Relaxed crystal structures

PbRuF6 (P-1), relaxed in r2SCAN:
{"group": "P-1", "cell": {"a": 4.724, "b": 5.551, "c": 5.619, "alpha": 96.33, "beta": 107.49, "gamma": 113.81}, "sites": [["Pb", "1a", 0, 0, 0], ["Ru", "1g", 0, 0.5, 0.5], ["F", "2i", 0.115, 0.2646, 0.6845], ["F", "2i", 0.2296, 0.4725, 0.2756], ["F", "2i", 0.3765, 0.8268, 0.7585]]}

PbMnF6 (Fm-3m), relaxed in r2SCAN:
{"group": "Fm-3m", "cell": {"a": 8.465}, "sites": [["Pb", "4a", 0, 0, 0], ["Mn", "4b", 0.5, 0.5, 0.5], ["F", "24e", 0.286, 0, 0]]}

PbMoF6 (P-1), relaxed in r2SCAN:
{"group": "P-1", "cell": {"a": 4.603, "b": 4.866, "c": 4.922, "alpha": 96.61, "beta": 96.7, "gamma": 98.15}, "sites": [["Pb", "1a", 0, 0, 0], ["Mo", "1h", 0.5, 0.5, 0.5], ["F", "2i", 0.1552, 0.564, 0.2644], ["F", "2i", 0.2649, 0.1615, 0.5732], ["F", "2i", 0.4433, 0.7467, 0.8413]]}

PbNbF6 (C2/m), relaxed in r2SCAN:
{"group": "C2/m", "cell": {"a": 9.938, "b": 6.377, "c": 5.896, "beta": 122.01}, "sites": [["Pb", "2a", 0, 0, 0], ["Nb", "2d", 0, 0.5, 0.5], ["F", "4i", 0.2847, 0, 0.1655], ["F", "8j", 0.0536, 0.2731, 0.3327]]}

AgPbF6 (P-1), relaxed in r2SCAN:
{"group": "P-1", "cell": {"a": 5.189, "b": 5.221, "c": 5.785, "alpha": 88.93, "beta": 65.84, "gamma": 61.49}, "sites": [["Ag", "1a", 0, 0, 0], ["Pb", "1g", 0, 0.5, 0.5], ["F", "2i", 0.1368, 0.1096, 0.2613], ["F", "2i", 0.1702, 0.2424, 0.7484], ["F", "2i", 0.4539, 0.4332, 0.2724]]}

AgPbF6 (P-1), relaxed in r2SCANh:
{"group": "P-1", "cell": {"a": 5.188, "b": 5.214, "c": 5.774, "alpha": 88.93, "beta": 65.8, "gamma": 61.53}, "sites": [["Ag", "1a", 0, 0, 0], ["Pb", "1g", 0, 0.5, 0.5], ["F", "2i", 0.1337, 0.1143, 0.2609], ["F", "2i", 0.1667, 0.2419, 0.7472], ["F", "2i", 0.4512, 0.4339, 0.2739]]}

PbCuF6 (P-1), relaxed in r2SCAN:
{"group": "P-1", "cell": {"a": 5.091, "b": 5.122, "c": 5.525, "alpha": 63.42, "beta": 89.66, "gamma": 62.35}, "sites": [["Pb", "1a", 0, 0, 0], ["Cu", "1f", 0.5, 0, 0.5], ["F", "2i", 0.1018, 0.5106, 0.2438], ["F", "2i", 0.2616, 0.8552, 0.7353], ["F", "2i", 0.3988, 0.8702, 0.2558]]}

PbVF6 (P-1), relaxed in r2SCAN:
{"group": "P-1", "cell": {"a": 4.877, "b": 5.471, "c": 5.567, "alpha": 94.37, "beta": 110.31, "gamma": 116.14}, "sites": [["Pb", "1a", 0, 0, 0], ["V", "1g", 0, 0.5, 0.5], ["F", "2i", 0.1364, 0.285, 0.6917], ["F", "2i", 0.1999, 0.4752, 0.2813], ["F", "2i", 0.3894, 0.833, 0.738]]}

PbMn2F6 (P-31m), relaxed in r2SCAN:
{"group": "P-31m", "cell": {"a": 5.574, "c": 5.169}, "sites": [["Pb", "1a", 0, 0, 0], ["Mn", "2d", "1/3", "2/3", 0.5], ["F", "6k", 0.36, 0, 0.2823]]}
